Relaxed structures from a DFT study of interstitial B at the Σ5 (310)[001] symmetric tilt grain boundary in bcc Mo; one B atom per 0.31 nm² of boundary, pulled along its normal at 0 K with the lateral lattice held, 52-site bicrystal 5.2 Å across at its narrowest with boundaries 13 Å apart

They can include metastable forms, forms that only their symmetry keeps from distorting, and reference structures, such as a clean host or a free molecule. Many lattices were held, and may come from another functional. Learned potentials proposed many of the starting structures, and made any amorphous part.

A periodic cell (52 Mo atoms), relaxed in PBEsol with the lattice held, which leaves a tensile stress of 30.3 GPa along z:
52
Lattice="6.2637 0 0 -1.5659 4.9519 0 0 0 28.9875" pbc="T T T"
Mo 1.556 4.506 0.001
Mo 1.137 1.554 1.324
Mo 4.269 1.555 1.324
Mo -0.357 3.566 2.415
Mo 2.775 3.566 2.414
Mo 2.795 0.555 3.471
Mo 5.928 0.554 3.471
Mo 1.226 2.521 4.561
Mo 4.358 2.521 4.561
Mo -0.34 4.481 5.63
Mo 2.792 4.48 5.63
Mo -0.34 1.488 6.7
Mo 2.792 1.489 6.7
Mo 1.228 3.456 7.782
Mo 4.359 3.457 7.782
Mo 1.228 0.465 8.851
Mo 4.36 0.465 8.851
Mo -0.337 2.424 9.921
Mo 2.794 2.424 9.922
Mo 1.228 4.391 11.008
Mo 4.361 4.39 11.009
Mo 1.207 1.38 12.065
Mo 4.339 1.379 12.067
Mo -0.423 3.387 13.153
Mo 2.707 3.389 13.155
Mo -0.01 0.439 14.495
Mo 3.122 0.439 14.476
Mo 0.408 3.391 15.82
Mo 3.54 3.389 15.817
Mo 1.902 1.38 16.91
Mo 5.034 1.379 16.907
Mo -1.25 4.391 17.964
Mo 1.881 4.391 17.966
Mo 0.319 2.424 19.054
Mo 3.451 2.424 19.054
Mo 1.884 0.465 20.124
Mo 5.016 0.464 20.123
Mo 1.884 3.457 21.194
Mo 5.016 3.456 21.193
Mo 0.317 1.489 22.275
Mo 3.449 1.488 22.275
Mo 0.316 4.48 23.345
Mo 3.448 4.48 23.345
Mo 1.882 2.52 24.415
Mo 5.014 2.521 24.416
Mo 0.316 0.554 25.502
Mo 3.448 0.554 25.501
Mo 0.337 3.564 26.56
Mo 3.469 3.565 26.56
Mo 1.967 1.559 27.645
Mo 5.099 1.557 27.646
Mo 4.688 4.506 28.981

A periodic cell (52 Mo atoms), relaxed in PBEsol with the lattice held, which leaves a tensile stress of 31.5 GPa along z:
52
Lattice="6.2637 0 0 -1.5659 4.9519 0 0 0 29.1842" pbc="T T T"
Mo 1.556 4.515 0.006
Mo 1.133 1.556 1.333
Mo 4.266 1.559 1.333
Mo -0.359 3.57 2.44
Mo 2.773 3.572 2.436
Mo 2.796 0.558 3.499
Mo 5.928 0.557 3.5
Mo 1.226 2.523 4.593
Mo 4.358 2.523 4.593
Mo -0.339 4.481 5.67
Mo 2.793 4.481 5.669
Mo -0.339 1.488 6.744
Mo 2.792 1.488 6.744
Mo 1.228 3.455 7.83
Mo 4.36 3.455 7.831
Mo 1.228 0.462 8.905
Mo 4.36 0.462 8.904
Mo -0.337 2.42 9.982
Mo 2.795 2.42 9.982
Mo 1.229 4.385 11.074
Mo 4.361 4.385 11.073
Mo 1.204 1.372 12.136
Mo 4.337 1.371 12.137
Mo -0.427 3.381 13.238
Mo 2.704 3.382 13.238
Mo -0.013 0.424 14.586
Mo 3.121 0.424 14.573
Mo 0.41 3.382 15.926
Mo 3.541 3.381 15.926
Mo 1.902 1.369 17.031
Mo 5.034 1.369 17.029
Mo -1.254 4.382 18.091
Mo 1.878 4.382 18.092
Mo 0.316 2.417 19.185
Mo 3.448 2.417 19.186
Mo 1.882 0.458 20.262
Mo 5.014 0.459 20.262
Mo 1.882 3.452 21.337
Mo 5.014 3.452 21.337
Mo 0.314 1.485 22.422
Mo 3.446 1.485 22.423
Mo 0.314 4.478 23.497
Mo 3.446 4.478 23.497
Mo 1.879 2.52 24.574
Mo 5.011 2.52 24.575
Mo 0.314 0.555 25.666
Mo 3.445 0.555 25.665
Mo 0.338 3.568 26.729
Mo 3.468 3.569 26.73
Mo 1.97 1.561 27.829
Mo 5.103 1.558 27.83
Mo 4.686 4.516 29.168

A periodic cell (52 Mo atoms), relaxed in RPBE with the lattice held, which leaves a compressive stress of 0.3 GPa along z:
52
Lattice="6.3545 0 0 -1.5886 5.0237 0 0 0 26.6131" pbc="T T T"
Mo 1.593 4.457 0.002
Mo 4.77 4.458 0.002
Mo 1.176 1.503 1.209
Mo 4.354 1.504 1.21
Mo -0.311 3.525 2.143
Mo 2.867 3.525 2.143
Mo 2.846 0.491 3.144
Mo 6.023 0.49 3.144
Mo 1.268 2.516 4.156
Mo 4.445 2.516 4.156
Mo -0.323 4.518 5.148
Mo 2.854 4.518 5.148
Mo -0.325 1.502 6.148
Mo 2.852 1.501 6.148
Mo 1.262 3.518 7.164
Mo 4.439 3.519 7.164
Mo 1.264 0.503 8.164
Mo 4.441 0.503 8.165
Mo -0.323 2.503 9.157
Mo 2.854 2.503 9.157
Mo 1.252 4.529 10.167
Mo 4.43 4.529 10.167
Mo 1.272 1.496 11.172
Mo 4.449 1.496 11.172
Mo -0.413 3.517 12.101
Mo 2.764 3.517 12.101
Mo -0.009 0.559 13.308
Mo 3.169 0.559 13.308
Mo 0.408 3.512 14.516
Mo 3.585 3.512 14.516
Mo 1.895 1.491 15.449
Mo 5.072 1.492 15.449
Mo -1.262 4.526 16.45
Mo 1.915 4.526 16.45
Mo 0.316 2.501 17.462
Mo 3.493 2.501 17.462
Mo 1.907 0.499 18.455
Mo 5.084 0.498 18.454
Mo 1.909 3.515 19.454
Mo 5.086 3.515 19.454
Mo 0.322 1.498 20.47
Mo 3.499 1.498 20.47
Mo 0.32 4.513 21.471
Mo 3.498 4.514 21.471
Mo 1.907 2.513 22.464
Mo 5.084 2.513 22.464
Mo 0.332 0.488 23.474
Mo 3.509 0.488 23.474
Mo 0.312 3.52 24.479
Mo 3.489 3.52 24.479
Mo 1.997 1.5 25.408
Mo 5.175 1.5 25.408

A periodic cell (52 Mo atoms), relaxed in RPBE with the lattice held, which leaves a tensile stress of 9.9 GPa along z:
52
Lattice="6.3545 0 0 -1.5886 5.0237 0 0 0 27.4115" pbc="T T T"
Mo 1.592 4.486 0
Mo 4.769 4.486 0
Mo 1.172 1.523 1.25
Mo 4.35 1.523 1.25
Mo -0.326 3.551 2.234
Mo 2.852 3.551 2.234
Mo 2.842 0.514 3.249
Mo 6.019 0.514 3.249
Mo 1.259 2.531 4.291
Mo 4.436 2.531 4.291
Mo -0.331 4.53 5.31
Mo 2.846 4.53 5.31
Mo -0.333 1.509 6.334
Mo 2.845 1.508 6.334
Mo 1.253 3.519 7.378
Mo 4.431 3.519 7.378
Mo 1.256 0.498 8.403
Mo 4.433 0.498 8.403
Mo -0.332 2.496 9.423
Mo 2.845 2.496 9.423
Mo 1.249 4.512 10.462
Mo 4.426 4.512 10.462
Mo 1.255 1.476 11.481
Mo 4.433 1.476 11.482
Mo -0.415 3.501 12.461
Mo 2.762 3.501 12.461
Mo -0.011 0.533 13.706
Mo 3.166 0.533 13.706
Mo 0.409 3.496 14.956
Mo 3.586 3.497 14.955
Mo 1.907 1.469 15.939
Mo 5.084 1.469 15.939
Mo -1.261 4.506 16.955
Mo 1.916 4.506 16.956
Mo 0.322 2.489 17.997
Mo 3.499 2.489 17.996
Mo 1.912 0.49 19.015
Mo 5.089 0.49 19.016
Mo 1.913 3.511 20.04
Mo 5.09 3.511 20.04
Mo 0.327 1.501 21.084
Mo 3.504 1.501 21.084
Mo 0.324 4.522 22.109
Mo 3.502 4.522 22.109
Mo 1.912 2.524 23.129
Mo 5.089 2.524 23.129
Mo 0.331 0.508 24.168
Mo 3.508 0.508 24.168
Mo 0.325 3.544 25.187
Mo 3.502 3.544 25.187
Mo 1.996 1.519 26.167
Mo 5.173 1.519 26.167

A periodic cell (52 Mo atoms), relaxed in RPBE with the lattice held, which leaves a tensile stress of 18.1 GPa along z:
52
Lattice="6.3545 0 0 -1.5886 5.0237 0 0 0 28.2099" pbc="T T T"
Mo 1.592 4.521 0.002
Mo 1.167 1.54 1.289
Mo 4.344 1.541 1.289
Mo -0.338 3.574 2.323
Mo 2.839 3.574 2.322
Mo 2.841 0.531 3.355
Mo 6.018 0.531 3.356
Mo 1.253 2.54 4.425
Mo 4.43 2.54 4.425
Mo -0.337 4.535 5.471
Mo 2.84 4.535 5.471
Mo -0.337 1.508 6.518
Mo 2.84 1.508 6.518
Mo 1.251 3.512 7.588
Mo 4.428 3.512 7.588
Mo 1.253 0.485 8.637
Mo 4.43 0.485 8.637
Mo -0.336 2.48 9.683
Mo 2.842 2.48 9.683
Mo 1.25 4.489 10.75
Mo 4.427 4.489 10.75
Mo 1.246 1.446 11.785
Mo 4.423 1.447 11.784
Mo -0.418 3.477 12.816
Mo 2.759 3.476 12.816
Mo -0.004 0.497 14.101
Mo 3.173 0.497 14.106
Mo 0.421 3.476 15.393
Mo 3.599 3.477 15.393
Mo 1.926 1.443 16.427
Mo 5.103 1.444 16.428
Mo -1.252 4.486 17.461
Mo 1.925 4.486 17.46
Mo 0.336 2.478 18.53
Mo 3.513 2.478 18.53
Mo 1.925 0.482 19.575
Mo 5.102 0.482 19.575
Mo 1.925 3.51 20.623
Mo 5.102 3.51 20.624
Mo 0.338 1.505 21.692
Mo 3.515 1.505 21.693
Mo 0.335 4.532 22.741
Mo 3.512 4.532 22.741
Mo 1.924 2.538 23.787
Mo 5.101 2.538 23.788
Mo 0.338 0.529 24.855
Mo 3.515 0.529 24.855
Mo 0.343 3.571 25.89
Mo 3.52 3.572 25.889
Mo 2.006 1.542 26.921
Mo 5.184 1.541 26.921
Mo 4.769 4.521 28.206

A periodic cell (52 Mo atoms), relaxed in RPBE with the lattice held, which leaves a tensile stress of 24.2 GPa along z:
52
Lattice="6.3545 0 0 -1.5886 5.0237 0 0 0 29.0083" pbc="T T T"
Mo 1.592 4.568 0.005
Mo 1.154 1.565 1.331
Mo 4.332 1.567 1.33
Mo -0.349 3.607 2.419
Mo 2.828 3.608 2.416
Mo 2.841 0.556 3.47
Mo 6.019 0.556 3.47
Mo 1.251 2.556 4.566
Mo 4.428 2.556 4.566
Mo -0.339 4.547 5.638
Mo 2.838 4.547 5.638
Mo -0.338 1.514 6.709
Mo 2.84 1.514 6.709
Mo 1.251 3.514 7.798
Mo 4.428 3.514 7.798
Mo 1.252 0.481 8.869
Mo 4.429 0.482 8.868
Mo -0.336 2.471 9.942
Mo 2.841 2.472 9.942
Mo 1.251 4.472 11.034
Mo 4.428 4.472 11.034
Mo 1.236 1.421 12.09
Mo 4.413 1.421 12.089
Mo -0.427 3.455 13.17
Mo 2.751 3.455 13.171
Mo -0.006 0.454 14.509
Mo 3.172 0.454 14.509
Mo 0.433 3.456 15.832
Mo 3.61 3.456 15.833
Mo 1.937 1.413 16.922
Mo 5.114 1.413 16.922
Mo -1.255 4.466 17.974
Mo 1.923 4.465 17.974
Mo 0.336 2.465 19.071
Mo 3.513 2.465 19.071
Mo 1.926 0.475 20.143
Mo 5.103 0.474 20.142
Mo 1.925 3.508 21.213
Mo 5.102 3.507 21.212
Mo 0.336 1.508 22.303
Mo 3.513 1.508 22.303
Mo 0.335 4.54 23.373
Mo 3.512 4.54 23.373
Mo 1.923 2.551 24.446
Mo 5.1 2.55 24.446
Mo 0.335 0.55 25.54
Mo 3.512 0.55 25.539
Mo 0.351 3.601 26.593
Mo 3.528 3.601 26.594
Mo 2.012 1.566 27.675
Mo 5.191 1.564 27.676
Mo 4.767 4.567 29.001

A periodic cell (52 Mo atoms), relaxed in RPBE with the lattice held, which leaves a tensile stress of 26.7 GPa along z:
52
Lattice="6.3545 0 0 -1.5886 5.0237 0 0 0 29.4074" pbc="T T T"
Mo 1.589 4.595 0.014
Mo 1.148 1.576 1.354
Mo 4.326 1.579 1.351
Mo -0.352 3.622 2.47
Mo 2.824 3.624 2.466
Mo 2.845 0.566 3.53
Mo 6.022 0.566 3.531
Mo 1.254 2.563 4.636
Mo 4.431 2.563 4.637
Mo -0.336 4.552 5.722
Mo 2.841 4.551 5.722
Mo -0.335 1.516 6.803
Mo 2.842 1.516 6.803
Mo 1.254 3.513 7.901
Mo 4.432 3.513 7.901
Mo 1.255 0.478 8.982
Mo 4.432 0.479 8.981
Mo -0.333 2.466 10.069
Mo 2.845 2.466 10.068
Mo 1.255 4.463 11.172
Mo 4.432 4.464 11.172
Mo 1.234 1.406 12.238
Mo 4.411 1.407 12.235
Mo -0.434 3.448 13.347
Mo 2.744 3.446 13.345
Mo -0.004 0.432 14.7
Mo 3.173 0.43 14.719
Mo 0.437 3.449 16.053
Mo 3.615 3.45 16.056
Mo 1.939 1.401 17.17
Mo 5.116 1.403 17.173
Mo -1.259 4.46 18.234
Mo 1.919 4.46 18.233
Mo 0.333 2.463 19.341
Mo 3.51 2.463 19.34
Mo 1.922 0.475 20.426
Mo 5.1 0.474 20.426
Mo 1.922 3.51 21.507
Mo 5.099 3.51 21.507
Mo 0.332 1.513 22.605
Mo 3.51 1.513 22.604
Mo 0.332 4.547 23.684
Mo 3.509 4.548 23.685
Mo 1.919 2.56 24.771
Mo 5.097 2.56 24.772
Mo 0.332 0.562 25.876
Mo 3.509 0.563 25.875
Mo 0.353 3.619 26.939
Mo 3.529 3.621 26.941
Mo 2.02 1.58 28.051
Mo 5.199 1.576 28.053
Mo 4.765 4.594 29.393
